Relaxed structures from a DFT study of these cases:
- an O vacancy with added H and F near the interface of amorphous HfO2 on amorphous In2O3
- an O vacancy near the interface of amorphous HfO2 on amorphous In2O3

They can include metastable forms and reference structures, such as a clean host or a free molecule. Learned potentials proposed many of the starting structures, and made any amorphous part.

A periodic cell (FHHf40In52O157), relaxed in r2SCAN:
251
Lattice="11 0 0 0 11 0 0 0 26.2338" pbc="T T T"
O 10.897 9.492 0.015
Hf 7.73 8.14 0.216
Hf 5.565 5.499 0.325
O 9.535 7.161 0.279
O 5.848 9.475 0.258
O 10.997 4.573 0.399
O 3.883 6.471 0.534
In 9.85 0.235 0.634
O 1.073 0.84 0.57
In 1.804 5.706 0.59
O 7.743 0.868 0.744
O 2.724 3.689 0.996
O 2.8 9.68 1.117
In 5.736 0.353 1.388
In 0.766 2.918 1.417
In 4.332 8.305 1.432
O 3.785 1.28 1.593
O 6.494 7.204 1.649
O 8.665 9.343 1.675
O 9.906 1.994 1.888
In 10.714 8.333 1.909
In 7.931 2.872 2.041
O 5.571 4.621 2.103
O 1.501 7.259 2.089
In 2.124 0.157 2.449
O 6.099 2.03 2.636
In 4.182 3.08 2.698
O 1.002 4.766 2.895
O 8.247 4.729 3.034
O 0.191 10.199 3.069
O 5.618 10.166 3.216
O 1.372 1.962 3.292
In 7.479 9.173 3.336
O 4.246 7.505 3.408
In 6.49 5.939 3.457
In 10.143 5.35 3.627
In 2.349 6.449 3.797
O 10.01 7.471 3.757
In 10.284 1.43 3.909
O 8.241 1.989 4.089
O 3.488 4.517 4.178
O 7.142 7.576 4.514
O 2.67 10.561 4.494
In 6.328 0.948 4.566
O 4.341 2 4.645
In 1.556 3.619 4.666
O 10.412 3.423 4.754
In 4.22 9.048 4.862
O 7.872 10.424 4.947
In 0.778 9.599 5.044
O 2.222 8.054 5.289
O 6.403 5.002 5.419
In 8.289 3.575 5.51
O 1.244 5.598 5.568
O 10.693 0.475 5.692
O 9.212 5.494 5.681
In 8.932 7.524 5.673
In 4.784 3.712 5.817
In 3.185 0.877 6.124
O 6.681 2.375 6.226
O 5.081 10.682 6.163
O 1.819 2.568 6.439
O 10.341 8.903 6.476
O 4.596 7.907 6.654
In 8.964 10.568 6.668
In 10.729 4.959 7.04
In 2.598 6.734 6.999
In 5.998 6.33 7.15
O 4.153 5.194 7.227
O 7.547 7.885 7.205
O 9.607 3.113 7.422
In 0.31 1.592 7.527
O 4.194 2.336 7.47
O 1.87 10.905 7.575
In 5.982 1.359 7.886
In 5.704 9.323 7.884
O 1.542 5.035 8.144
O 7.385 10.761 8.1
O 10.047 6.5 8.314
O 10.098 0.108 8.393
In 2.946 3.617 8.535
O 7.246 5.161 8.613
O 1.674 7.705 8.579
In 0.314 9.253 8.565
O 4.701 10.936 9.024
In 8.22 7.175 9.124
O 5.92 7.66 9.151
O 1.482 2.175 9.346
In 8.654 3.5 9.332
In 2.642 0.342 9.57
O 6.592 2.4 9.607
In 0.678 6.088 9.724
O 9.507 8.859 9.716
O 10.412 4.38 9.957
In 8.616 10.814 10.011
O 4.001 4.269 10.167
In 5.997 4.505 10.206
O 1.271 10.009 10.368
O 9.3 1.822 10.619
In 5.579 0.847 10.884
O 6.665 10.028 10.918
In 0.336 2.916 11.066
O 7.844 7.313 11.244
In 5.642 8.037 11.207
O 3.596 1.196 11.263
O 7.795 4.285 11.304
O 3.526 7.507 11.301
O 1.631 4.781 11.527
O 0.419 7.187 11.452
O 5.679 5.923 11.776
In 9.618 8.256 11.849
In 1.929 8.676 11.846
In 3.61 5.435 11.978
O 9.041 10.312 12.082
In 8.294 2.621 12.429
O 6.717 1.256 12.537
O 0.945 1.657 12.701
In 7.608 5.829 12.819
H 2.306 10.386 12.795
O 10.218 3.694 12.865
In 3.044 2.201 13.014
In 0.195 5.529 12.965
O 4.469 3.654 13.082
O 5.661 8.83 13.245
In 7.188 10.301 13.23
In 10.557 0.008 13.291
O 0.118 8.99 13.315
O 9.447 6.743 13.426
F 2.997 8.307 13.809
O 9.272 1.57 14
O 7.258 3.685 14.194
O 1.593 3.957 14.227
O 3.973 5.927 14.201
O 3.707 1.021 14.581
Hf 0.147 2.649 14.593
O 6.488 6.28 14.586
In 2.336 10.36 14.642
O 8.706 9.252 14.7
Hf 5.337 4.308 14.807
O 0.753 6.439 14.782
Hf 4.776 7.85 14.813
O 0.565 0.552 15.093
Hf 10.455 8.059 15.134
O 6.918 0.352 15.151
Hf 2.403 5.494 15.539
Hf 7.96 2.223 15.588
O 9.71 3.624 15.648
O 1.233 8.888 15.68
O 3.595 3.836 15.944
O 3.917 9.709 15.932
O 6.269 8.46 15.997
Hf 4.948 0.585 16.166
O 5.926 2.593 16.218
O 9.239 6.49 16.265
O 3.393 7.133 16.367
Hf 7.235 6.83 16.541
Hf 8.098 10.067 16.496
O 9.154 0.839 16.562
O 0.915 2.44 16.598
O 5.775 5.329 16.715
O 10.08 9.383 16.897
Hf 9.436 4.7 17.298
Hf 2.307 8.537 17.329
Hf 0.116 0.741 17.361
O 1.749 5.03 17.39
O 8.07 3.203 17.469
O 6.268 10.716 17.496
O 3.687 1.125 17.612
Hf 2.595 3.092 17.655
O 7.93 8.347 17.822
O 1.524 10.394 17.904
Hf 6.276 3.954 18.009
O 0.709 7.483 18.096
O 7.702 5.583 18.279
O 4.435 3.405 18.553
O 10.639 4.436 18.804
Hf 9.973 8.609 18.823
O 8.51 10.389 18.811
O 1.538 1.661 18.948
O 10.125 1.536 19.024
O 3.225 9.023 19.147
Hf 6.606 9.662 19.131
Hf 2.953 0.132 19.365
Hf 1.249 5.819 19.362
O 5.879 7.812 19.354
O 2.164 3.878 19.641
O 3.188 6.243 19.595
O 9.103 7.177 19.918
O 4.988 10.68 19.935
Hf 0.277 2.908 20.126
O 6.159 4.454 20.089
Hf 7.18 6.389 20.231
O 10.519 9.892 20.266
Hf 8.98 0.584 20.421
Hf 4.122 3.652 20.524
Hf 4.06 7.672 20.497
O 7.232 1.78 20.592
O 0.541 7.422 20.625
O 3.705 1.684 20.781
O 7.223 10.22 21.059
O 0.326 4.903 21.183
O 1.964 10.727 21.207
O 9.618 2.466 21.334
O 8.465 5.113 21.3
Hf 5.655 0.756 21.541
O 5.51 6.656 21.513
Hf 0.88 9.082 21.735
Hf 7.476 3.469 21.831
Hf 9.94 6.513 21.835
O 1.124 2.45 21.991
O 3.23 4.7 21.986
O 7.831 7.574 21.999
O 2.82 8.051 22.041
O 5.403 2.833 22.157
O 9.352 0.107 22.379
O 10.042 8.506 22.642
O 4.284 10.913 22.736
Hf 2.503 1.047 22.82
Hf 8.078 9.542 22.882
Hf 1.351 4.431 23.016
O 6.49 4.771 23.198
O 0.684 6.45 23.199
Hf 10.262 1.765 23.282
Hf 6.516 6.791 23.386
O 6.812 0.306 23.515
O 8.242 2.76 23.511
Hf 4.47 4.382 23.618
O 6.189 8.82 23.643
O 0.844 0.576 23.82
O 3.022 2.805 23.818
O 1.185 9.02 23.823
O 9.241 6.267 23.902
O 10.784 3.637 23.997
O 4.595 6.42 23.985
Hf 2.652 7.295 24.009
O 2.526 5.216 24.504
Hf 5.054 10.291 24.542
Hf 10.494 7.859 24.69
O 8.606 9.003 24.802
O 3.164 0.419 24.873
O 3.548 8.902 24.916
O 9.389 1.105 25.02
Hf 7.461 1.752 25.101
In 9.418 4.718 25.31
O 6.914 6.546 25.43
O 4.995 3.882 25.52
O 5.507 1.127 25.578
O 1.297 7.358 25.606
Hf 1.805 10.08 25.557
In 3.556 2.24 25.879
O 7.863 3.576 26.179

A periodic cell (FHHf40In52O157, charge +2), relaxed in r2SCAN:
251
Lattice="11 0 0 0 11 0 0 0 26.2338" pbc="T T T"
O 10.886 9.503 0.024
Hf 7.714 8.169 0.225
O 5.857 9.484 0.25
Hf 5.578 5.499 0.331
O 9.523 7.153 0.261
O 10.994 4.588 0.428
O 3.892 6.476 0.528
In 9.838 0.249 0.634
O 1.078 0.834 0.578
In 1.807 5.711 0.602
O 7.738 0.892 0.745
O 2.726 3.695 0.999
O 2.81 9.673 1.142
In 5.738 0.352 1.391
In 0.773 2.918 1.423
In 4.351 8.303 1.439
O 3.786 1.278 1.592
O 6.508 7.214 1.666
O 8.675 9.347 1.675
O 9.921 1.996 1.894
In 10.719 8.331 1.913
In 7.938 2.857 2.043
O 5.577 4.618 2.103
O 1.5 7.248 2.107
In 2.14 0.152 2.471
O 6.104 2.023 2.65
In 4.195 3.067 2.7
O 1.01 4.744 2.914
O 8.224 4.676 3.139
O 0.203 10.186 3.074
O 5.624 10.134 3.2
O 1.377 1.946 3.301
In 7.491 9.143 3.335
O 4.27 7.453 3.404
In 6.437 5.953 3.474
In 10.152 5.337 3.625
In 2.361 6.417 3.801
O 10.003 7.454 3.752
In 10.304 1.407 3.918
O 8.266 1.935 4.071
O 3.504 4.49 4.182
O 7.139 7.567 4.541
O 2.683 10.517 4.499
In 6.343 0.911 4.551
O 4.334 1.961 4.638
In 1.585 3.58 4.672
O 10.434 3.408 4.797
In 4.236 9.007 4.847
O 7.896 10.389 4.938
In 0.79 9.545 5.028
O 2.231 8.012 5.302
In 8.252 3.594 5.399
O 6.378 4.998 5.417
O 1.285 5.556 5.58
O 10.74 0.436 5.697
O 9.212 5.471 5.689
In 8.935 7.498 5.675
In 4.793 3.667 5.811
In 3.209 0.822 6.12
O 5.112 10.646 6.141
O 6.691 2.376 6.182
O 1.844 2.522 6.467
O 10.366 8.853 6.484
O 4.611 7.859 6.611
In 9.017 10.542 6.641
In 10.754 4.844 6.973
In 2.612 6.684 7.009
In 5.985 6.286 7.151
O 4.155 5.13 7.259
O 7.555 7.826 7.253
O 9.661 3.017 7.449
In 0.337 1.527 7.545
O 4.229 2.267 7.454
O 1.895 10.819 7.599
In 6.029 1.304 7.821
In 5.752 9.276 7.837
O 7.434 10.724 8.033
O 1.537 4.95 8.144
O 10.139 6.428 8.242
O 10.16 0.017 8.41
In 2.938 3.527 8.476
O 7.277 5.103 8.588
In 0.38 9.176 8.563
O 1.759 7.63 8.673
O 4.737 10.887 8.971
In 8.344 7.045 9.056
O 5.731 7.576 9.085
In 8.676 3.39 9.312
O 1.524 2.077 9.39
In 2.689 0.24 9.56
O 6.649 2.316 9.566
In 0.661 5.986 9.711
O 9.589 8.764 9.721
O 10.365 4.333 10.015
In 8.681 10.732 9.976
In 6.005 4.41 10.124
O 4.02 4.026 10.164
O 1.352 9.914 10.462
O 9.35 1.732 10.646
O 6.794 9.95 10.715
In 5.656 0.708 10.803
In 0.349 2.85 11.065
O 7.897 7.165 11.13
In 5.839 7.972 11.075
O 3.666 0.81 11.346
O 7.756 4.171 11.298
O 1.605 4.697 11.491
O 0.396 7.082 11.462
O 5.634 5.849 11.671
In 9.614 8.2 11.831
In 3.598 5.173 11.923
In 1.867 8.547 11.897
O 3.561 7.409 12.073
O 9.052 10.239 12.11
In 8.284 2.522 12.412
O 6.711 1.145 12.51
O 1.013 1.582 12.744
In 7.597 5.724 12.75
O 10.203 3.619 12.857
In 3.133 1.942 12.963
In 0.159 5.472 12.969
O 5.845 8.733 13.018
O 4.477 3.451 13.067
O 0.21 9.003 13.308
In 7.234 10.275 13.312
In 10.573 10.994 13.283
O 9.393 6.725 13.397
F 3.152 9.239 13.731
O 9.264 1.541 14.03
O 3.831 5.681 14.07
Hf 4.554 7.582 14.13
O 7.232 3.653 14.194
O 1.477 4.025 14.239
O 6.336 6.265 14.398
Hf 0.109 2.661 14.61
O 3.731 0.919 14.663
Hf 5.271 4.214 14.796
O 0.678 6.453 14.791
O 8.654 9.25 14.753
O 0.49 0.571 15.148
O 6.947 0.393 15.198
Hf 10.403 8.04 15.18
In 2.278 10.537 15.192
Hf 2.324 5.471 15.528
Hf 7.965 2.273 15.61
O 5.719 8.404 15.64
O 9.687 3.668 15.666
O 1.195 8.873 15.749
O 3.536 3.797 15.933
O 3.308 7.261 15.967
O 5.904 2.645 16.241
O 9.069 6.537 16.172
H 5.098 8.936 16.208
Hf 4.979 0.712 16.323
Hf 7.051 6.913 16.374
O 3.841 9.905 16.53
O 9.209 0.92 16.635
O 0.925 2.499 16.606
O 5.698 5.363 16.611
Hf 8.173 10.173 16.565
O 9.965 9.162 16.963
Hf 9.352 4.81 17.284
Hf 2.388 8.508 17.349
O 1.801 5.117 17.416
Hf 0.119 0.886 17.487
O 8.027 3.291 17.478
O 7.391 8.492 17.521
O 6.357 10.913 17.56
O 3.658 1.29 17.697
Hf 2.58 3.151 17.707
O 1.449 10.4 17.9
Hf 6.244 4.076 18.007
O 0.762 7.475 18.108
O 7.587 5.73 18.189
O 4.404 3.577 18.554
O 10.606 4.53 18.759
O 8.577 10.274 18.835
O 1.473 1.7 18.988
Hf 10.2 8.669 18.975
O 10.048 1.639 19.064
Hf 6.59 9.703 19.138
O 3.125 9.039 19.236
Hf 2.925 0.153 19.395
Hf 1.243 5.861 19.377
O 5.814 7.896 19.427
O 3.183 6.303 19.585
O 2.129 3.923 19.664
O 9.001 7.359 19.812
O 4.96 10.718 19.914
O 6.171 4.517 20.079
Hf 0.219 3 20.163
Hf 7.141 6.464 20.233
Hf 8.947 0.616 20.448
O 10.598 10.05 20.354
Hf 4.116 3.713 20.54
O 7.219 1.828 20.591
O 0.451 7.549 20.588
Hf 4.032 7.707 20.557
O 3.701 1.739 20.752
O 7.212 10.274 21.049
O 0.295 4.988 21.172
O 8.467 5.19 21.246
O 2.002 10.777 21.238
O 9.579 2.538 21.362
Hf 5.631 0.813 21.53
O 5.495 6.676 21.534
Hf 7.484 3.529 21.822
Hf 0.901 9.16 21.814
Hf 9.896 6.598 21.86
O 1.101 2.524 21.992
O 3.213 4.757 21.986
O 7.828 7.616 21.995
O 5.393 2.892 22.137
O 2.774 8.079 22.081
O 9.3 0.182 22.395
O 10.027 8.582 22.662
O 4.276 10.976 22.74
Hf 2.486 1.111 22.839
Hf 8.05 9.603 22.907
Hf 1.326 4.495 23.024
O 6.492 4.814 23.187
O 0.655 6.515 23.188
Hf 10.236 1.831 23.303
Hf 6.52 6.827 23.403
O 6.797 0.344 23.521
O 8.209 2.804 23.517
Hf 4.465 4.427 23.619
O 6.167 8.859 23.622
O 0.812 0.617 23.784
O 3.02 2.854 23.821
O 9.214 6.313 23.886
O 1.18 9.064 23.873
O 10.76 3.708 24.005
O 4.593 6.455 23.996
Hf 2.649 7.331 24.056
O 2.509 5.254 24.507
Hf 5.044 10.33 24.539
Hf 10.483 7.905 24.708
O 8.584 9.039 24.814
O 3.139 0.453 24.872
O 3.551 8.936 24.937
O 9.377 1.16 25.034
Hf 7.445 1.803 25.111
In 9.41 4.799 25.356
O 6.911 6.569 25.437
O 5.003 3.899 25.505
O 5.498 1.148 25.588
O 1.28 7.367 25.624
Hf 1.811 10.11 25.609
In 3.564 2.264 25.883
O 7.852 3.626 26.202

A periodic cell (FHHf40In52O157, charge +2), relaxed in r2SCAN:
251
Lattice="11 0 0 0 11 0 0 0 26.2338" pbc="T T T"
O 10.9 9.52 0.028
Hf 7.709 8.206 0.229
O 5.858 9.528 0.239
Hf 5.463 5.573 0.271
O 9.517 7.196 0.292
O 10.949 4.612 0.466
In 9.825 0.25 0.63
O 1.08 0.865 0.558
O 3.804 6.566 0.567
O 7.735 0.903 0.743
In 1.742 5.761 0.752
O 2.709 3.736 0.984
O 2.816 9.728 1.127
In 5.731 0.401 1.374
In 0.77 2.912 1.366
In 4.351 8.373 1.501
O 3.786 1.331 1.577
O 6.46 7.343 1.715
O 8.671 9.388 1.68
O 9.918 2.01 1.868
In 10.693 8.393 1.931
In 7.944 2.889 2.019
O 5.545 4.697 2.049
O 1.49 7.371 2.188
In 2.147 0.191 2.457
O 6.104 2.082 2.633
In 4.194 3.127 2.673
O 1.044 4.851 2.897
O 8.22 4.722 3.088
O 0.195 10.251 3.083
O 5.592 10.177 3.173
O 1.383 1.999 3.269
In 7.427 9.139 3.303
In 6.447 5.969 3.449
O 4.233 7.523 3.468
In 10.141 5.364 3.583
O 9.974 7.478 3.746
In 10.307 1.439 3.884
In 2.352 6.501 3.871
O 8.27 1.982 4.065
O 3.517 4.536 4.177
In 6.341 0.947 4.523
O 2.684 10.548 4.48
O 4.327 2.001 4.611
In 1.595 3.633 4.638
O 7.105 7.584 4.554
O 10.449 3.459 4.728
In 4.243 9.054 4.919
O 7.888 10.41 4.883
In 0.801 9.611 5.036
In 8.274 3.611 5.423
O 6.399 5.012 5.402
O 2.227 8.079 5.428
O 1.319 5.596 5.605
In 8.926 7.527 5.644
O 10.725 0.482 5.673
O 9.23 5.5 5.684
In 4.803 3.694 5.793
In 3.201 0.875 6.083
O 5.113 10.691 6.132
O 6.685 2.394 6.172
O 1.83 2.59 6.451
O 10.367 8.889 6.473
In 8.992 10.582 6.591
O 4.627 7.893 6.687
In 10.779 4.893 6.967
In 6.025 6.287 7.145
In 2.657 6.733 7.089
O 4.179 5.149 7.254
O 7.596 7.836 7.252
O 4.211 2.284 7.443
O 9.656 3.053 7.381
In 0.324 1.563 7.507
O 1.872 10.859 7.538
In 6 1.286 7.782
In 5.811 9.256 7.93
O 7.43 10.733 7.991
O 1.581 5.064 8.158
O 10.188 6.47 8.261
O 10.124 0.057 8.366
In 2.949 3.583 8.455
In 0.325 9.219 8.495
O 7.323 5.063 8.565
O 1.826 7.72 8.863
O 4.706 10.868 8.937
In 8.354 7.041 9.067
O 5.827 7.473 9.084
O 1.524 2.135 9.347
In 8.672 3.317 9.276
In 2.689 0.34 9.489
O 6.65 2.261 9.541
O 9.622 8.763 9.731
In 0.599 5.912 9.768
O 10.394 4.234 9.921
In 8.679 10.696 9.969
O 4.047 4.028 10.147
In 6.045 4.368 10.106
O 1.301 10.038 10.372
O 6.764 9.851 10.532
O 9.373 1.679 10.631
In 5.671 0.622 10.778
In 2.164 8.339 11.026
In 0.361 2.826 11.077
O 7.969 7.129 11.146
In 5.886 7.87 11.094
O 7.819 4.094 11.249
O 3.681 0.82 11.302
O 1.622 4.701 11.487
O 0.49 7.121 11.467
O 5.733 5.732 11.713
O 3.755 7.366 11.707
In 3.651 5.147 11.924
In 9.685 8.181 11.878
O 9.024 10.213 12.113
In 8.302 2.454 12.393
O 6.739 1.05 12.475
O 1.049 1.555 12.722
In 7.679 5.63 12.747
O 10.24 3.597 12.837
In 3.17 1.884 12.973
In 0.227 5.461 13.019
O 5.892 8.725 13.014
O 4.46 3.433 13.101
In 10.617 10.968 13.239
O 9.444 6.629 13.38
In 7.278 10.232 13.395
O 0.009 8.969 13.476
F 3.204 9.002 13.73
O 9.302 1.508 14.015
O 7.252 3.616 14.148
O 3.842 5.747 14.054
O 1.503 4.003 14.245
Hf 4.707 7.609 14.234
O 6.401 6.211 14.391
O 3.76 0.779 14.639
Hf 0.146 2.627 14.61
Hf 5.305 4.246 14.782
O 0.68 6.419 14.861
O 8.507 9.104 14.873
O 0.571 0.529 15.114
In 2.302 10.37 15.075
O 6.973 0.415 15.206
Hf 10.422 8.033 15.219
Hf 8.009 2.274 15.599
Hf 2.352 5.48 15.553
O 9.712 3.652 15.653
O 5.72 8.347 15.735
O 1.234 8.817 15.817
O 3.566 3.797 15.93
O 3.315 7.205 16.12
O 5.925 2.653 16.217
O 9.099 6.531 16.209
Hf 5.018 0.774 16.305
H 4.622 9.177 16.295
Hf 7.067 6.95 16.378
O 9.232 0.916 16.615
O 0.932 2.448 16.602
O 5.727 5.364 16.606
O 3.881 9.835 16.552
Hf 8.159 10.171 16.599
O 10.024 9.287 16.989
Hf 9.368 4.801 17.278
O 1.772 5.067 17.418
Hf 0.146 0.804 17.463
O 8.03 3.288 17.463
Hf 2.346 8.414 17.456
O 6.326 10.875 17.543
O 7.484 8.47 17.608
O 3.664 1.248 17.661
Hf 2.582 3.129 17.692
O 1.513 10.357 17.926
Hf 6.256 4.083 18.008
O 0.687 7.432 18.127
O 7.599 5.717 18.218
O 4.419 3.53 18.549
O 10.595 4.488 18.773
O 8.547 10.295 18.858
O 1.495 1.67 18.973
Hf 10.144 8.659 18.98
O 10.081 1.577 19.056
Hf 6.573 9.689 19.151
O 3.149 9.023 19.296
Hf 2.933 0.13 19.409
Hf 1.215 5.819 19.395
O 3.145 6.327 19.531
O 5.805 7.883 19.474
O 2.137 3.897 19.661
O 9.008 7.322 19.856
O 4.97 10.747 19.902
Hf 0.231 2.955 20.147
O 6.161 4.51 20.084
Hf 7.138 6.448 20.246
Hf 8.946 0.611 20.45
O 10.586 10.01 20.357
Hf 4.12 3.675 20.535
O 7.222 1.817 20.588
O 0.456 7.52 20.612
Hf 4.022 7.651 20.598
O 3.68 1.718 20.786
O 7.199 10.259 21.062
O 0.299 4.963 21.175
O 1.992 10.747 21.246
O 9.588 2.521 21.347
O 8.459 5.177 21.272
Hf 5.641 0.796 21.543
O 5.496 6.644 21.588
Hf 7.486 3.513 21.825
Hf 0.899 9.128 21.827
Hf 9.89 6.586 21.87
O 1.097 2.496 21.993
O 3.23 4.763 21.955
O 7.827 7.616 22.003
O 5.402 2.877 22.135
O 2.768 8.023 22.124
O 9.308 0.166 22.394
O 10.027 8.568 22.677
O 4.279 10.941 22.731
Hf 2.503 1.096 22.828
Hf 8.05 9.591 22.909
Hf 1.331 4.481 23.019
O 6.508 4.788 23.215
O 0.603 6.477 23.225
Hf 10.251 1.809 23.294
Hf 6.579 6.796 23.441
O 6.796 0.332 23.509
O 8.235 2.785 23.504
Hf 4.466 4.433 23.601
O 6.184 8.832 23.657
O 0.831 0.587 23.791
O 3.023 2.855 23.797
O 9.142 6.317 23.904
O 1.176 9.026 23.897
O 10.777 3.684 24.019
O 4.65 6.433 24.115
Hf 2.654 7.314 24.117
O 2.538 5.247 24.458
Hf 5.053 10.322 24.545
Hf 10.476 7.895 24.732
O 8.593 9.057 24.825
O 3.157 0.471 24.86
O 3.545 8.949 24.944
O 9.386 1.136 25.022
Hf 7.457 1.795 25.101
In 9.407 4.776 25.333
O 4.98 3.917 25.505
O 6.921 6.574 25.499
O 5.503 1.17 25.565
Hf 1.81 10.145 25.584
O 1.255 7.316 25.651
In 3.562 2.289 25.865
O 7.88 3.589 26.173

A periodic cell (FHHf40In52O157, charge +2), relaxed in r2SCAN:
251
Lattice="11 0 0 0 11 0 0 0 26.2338" pbc="T T T"
O 10.894 9.499 0.024
Hf 7.726 8.159 0.227
Hf 5.582 5.499 0.331
O 9.533 7.151 0.264
O 5.863 9.48 0.251
O 0.001 4.585 0.423
O 3.897 6.477 0.528
In 9.844 0.244 0.64
O 1.079 0.834 0.581
In 1.812 5.71 0.606
O 7.742 0.889 0.75
O 2.731 3.696 1.001
O 2.815 9.675 1.138
In 5.741 0.352 1.392
In 0.775 2.918 1.42
In 4.354 8.305 1.438
O 3.79 1.281 1.593
O 6.514 7.209 1.663
O 8.682 9.348 1.672
O 9.921 1.999 1.893
In 10.727 8.335 1.916
In 7.938 2.859 2.045
O 5.579 4.62 2.104
O 1.51 7.255 2.105
In 2.14 0.155 2.465
O 6.105 2.024 2.65
In 4.196 3.074 2.7
O 1.006 4.753 2.91
O 8.219 4.677 3.146
O 0.207 10.189 3.079
O 5.629 10.135 3.197
O 1.379 1.952 3.299
In 7.499 9.15 3.333
O 4.279 7.457 3.406
In 6.433 5.961 3.477
In 10.148 5.343 3.624
O 9.999 7.458 3.748
In 2.364 6.427 3.802
In 10.305 1.418 3.917
O 8.266 1.939 4.075
O 3.502 4.504 4.179
O 7.139 7.576 4.54
O 2.692 10.525 4.488
In 6.343 0.917 4.551
O 4.332 1.98 4.636
In 1.582 3.593 4.667
O 10.431 3.42 4.796
In 4.244 9.018 4.846
O 7.899 10.392 4.94
In 0.802 9.565 5.039
O 2.24 8.023 5.302
In 8.249 3.604 5.396
O 6.373 5.012 5.423
O 1.279 5.569 5.578
O 10.738 0.452 5.695
O 9.204 5.484 5.692
In 8.936 7.512 5.672
In 4.783 3.683 5.815
In 3.207 0.842 6.104
O 5.12 10.667 6.124
O 6.679 2.395 6.176
O 1.841 2.534 6.452
O 10.367 8.867 6.482
O 4.62 7.878 6.62
In 9.021 10.56 6.641
In 10.745 4.859 6.974
In 2.606 6.687 7.006
In 5.982 6.301 7.147
O 4.15 5.148 7.254
O 7.552 7.843 7.252
In 0.33 1.553 7.537
O 4.214 2.282 7.468
O 9.639 3.038 7.451
O 1.895 10.829 7.556
In 6.023 1.322 7.814
In 5.768 9.29 7.828
O 7.446 10.757 8.034
O 1.517 4.946 8.148
O 10.142 6.461 8.234
O 10.172 0.028 8.409
In 2.936 3.543 8.507
O 7.262 5.145 8.621
In 0.369 9.166 8.56
O 1.762 7.629 8.664
O 4.76 10.871 8.946
In 8.348 7.067 9.056
O 5.752 7.605 9.117
In 8.63 3.416 9.308
O 1.493 2.099 9.374
In 2.688 0.238 9.497
O 6.617 2.383 9.549
In 0.656 6 9.715
O 9.571 8.78 9.73
O 10.31 4.373 10.027
In 8.706 10.76 9.977
O 3.982 4.222 10.154
In 5.964 4.521 10.166
O 1.356 9.911 10.408
O 9.315 1.768 10.647
O 6.823 9.991 10.716
In 5.689 0.754 10.769
O 3.697 1.025 11.14
In 0.318 2.886 11.056
In 5.926 8.052 11.093
O 7.9 7.162 11.153
O 7.679 4.192 11.341
O 0.377 7.114 11.447
O 1.574 4.726 11.491
O 5.547 5.983 11.766
In 9.598 8.219 11.849
In 1.798 8.614 11.944
In 3.549 5.165 12.029
O 9.039 10.272 12.125
In 8.265 2.532 12.434
O 6.686 1.159 12.521
O 3.312 7.411 12.564
O 0.969 1.627 12.728
In 7.638 5.719 12.781
In 3.109 1.772 12.915
O 10.172 3.657 12.871
O 4.391 3.366 13.02
In 0.174 5.504 12.984
O 5.672 8.88 13.007
F 2.609 10.233 13.12
In 10.585 0.009 13.289
O 0.097 8.984 13.332
In 7.216 10.295 13.336
O 9.425 6.721 13.411
O 9.262 1.549 14.041
O 7.185 3.6 14.218
O 1.475 4.058 14.239
O 3.997 5.539 14.194
Hf 4.72 7.454 14.177
O 6.545 6.488 14.374
Hf 0.109 2.689 14.605
O 3.791 1.021 14.726
Hf 5.178 3.944 14.813
O 0.701 6.445 14.842
O 8.602 9.201 14.778
O 0.494 0.607 15.145
O 6.95 0.384 15.221
Hf 10.425 8.035 15.176
In 2.294 10.599 15.176
Hf 2.361 5.455 15.54
Hf 7.983 2.256 15.641
O 9.674 3.668 15.671
O 5.746 8.4 15.717
O 1.25 8.89 15.665
O 3.34 7.251 15.937
O 3.493 3.688 15.957
O 9.123 6.529 16.208
H 5.089 8.924 16.245
O 5.92 2.574 16.325
Hf 4.996 0.661 16.363
Hf 7.109 6.906 16.379
O 5.78 5.28 16.475
O 3.841 9.887 16.453
O 9.207 0.903 16.646
O 0.9 2.504 16.629
Hf 8.181 10.146 16.572
O 10.023 9.206 16.947
Hf 9.363 4.795 17.301
Hf 2.384 8.503 17.303
O 1.853 5.104 17.427
Hf 0.117 0.864 17.483
O 8.04 3.275 17.508
O 7.488 8.459 17.563
O 6.366 10.839 17.582
O 3.686 1.256 17.745
Hf 2.569 3.106 17.738
O 1.488 10.399 17.857
Hf 6.246 4.071 17.981
O 0.775 7.467 18.08
O 7.576 5.717 18.184
O 4.399 3.605 18.542
O 10.632 4.519 18.759
O 8.601 10.263 18.848
O 1.476 1.666 19.001
Hf 10.197 8.649 18.962
O 10.055 1.629 19.067
O 3.134 9.014 19.191
Hf 6.624 9.657 19.161
Hf 2.936 0.122 19.404
Hf 1.263 5.849 19.373
O 5.824 7.854 19.397
O 3.199 6.277 19.611
O 2.132 3.9 19.679
O 9.011 7.334 19.819
O 4.969 10.649 19.945
O 6.18 4.498 20.078
Hf 0.227 2.985 20.171
Hf 7.146 6.436 20.239
O 10.628 10.025 20.333
Hf 8.961 0.604 20.452
Hf 4.134 3.701 20.537
Hf 4.045 7.708 20.543
O 7.231 1.805 20.596
O 0.462 7.527 20.569
O 3.733 1.718 20.734
O 7.235 10.257 21.059
O 0.305 4.972 21.174
O 8.48 5.167 21.244
O 2.015 10.758 21.25
O 9.588 2.524 21.369
Hf 5.641 0.791 21.532
O 5.502 6.68 21.531
Hf 7.493 3.51 21.823
Hf 0.911 9.135 21.806
Hf 9.907 6.579 21.854
O 1.112 2.503 21.996
O 3.227 4.734 21.988
O 7.837 7.598 21.997
O 5.405 2.875 22.141
O 2.787 8.07 22.071
O 9.328 0.162 22.395
O 10.038 8.564 22.653
O 4.286 10.973 22.75
Hf 2.494 1.097 22.852
Hf 8.066 9.589 22.911
Hf 1.34 4.482 23.023
O 6.499 4.809 23.177
O 0.675 6.508 23.176
Hf 10.247 1.818 23.311
Hf 6.522 6.821 23.404
O 6.813 0.334 23.523
O 8.222 2.799 23.523
Hf 4.476 4.415 23.618
O 6.178 8.852 23.624
O 0.827 0.612 23.809
O 3.029 2.843 23.825
O 9.236 6.3 23.886
O 1.186 9.056 23.867
O 10.775 3.695 24.005
O 4.6 6.445 23.994
Hf 2.657 7.322 24.051
O 2.519 5.245 24.504
Hf 5.054 10.321 24.545
Hf 10.493 7.894 24.707
O 8.599 9.027 24.814
O 3.152 0.447 24.881
O 3.557 8.929 24.933
O 9.383 1.146 25.037
Hf 7.452 1.793 25.114
In 9.417 4.782 25.349
O 6.921 6.562 25.435
O 5.012 3.895 25.508
O 5.506 1.144 25.587
O 1.288 7.357 25.619
Hf 1.814 10.106 25.603
In 3.571 2.261 25.886
O 7.859 3.618 26.203
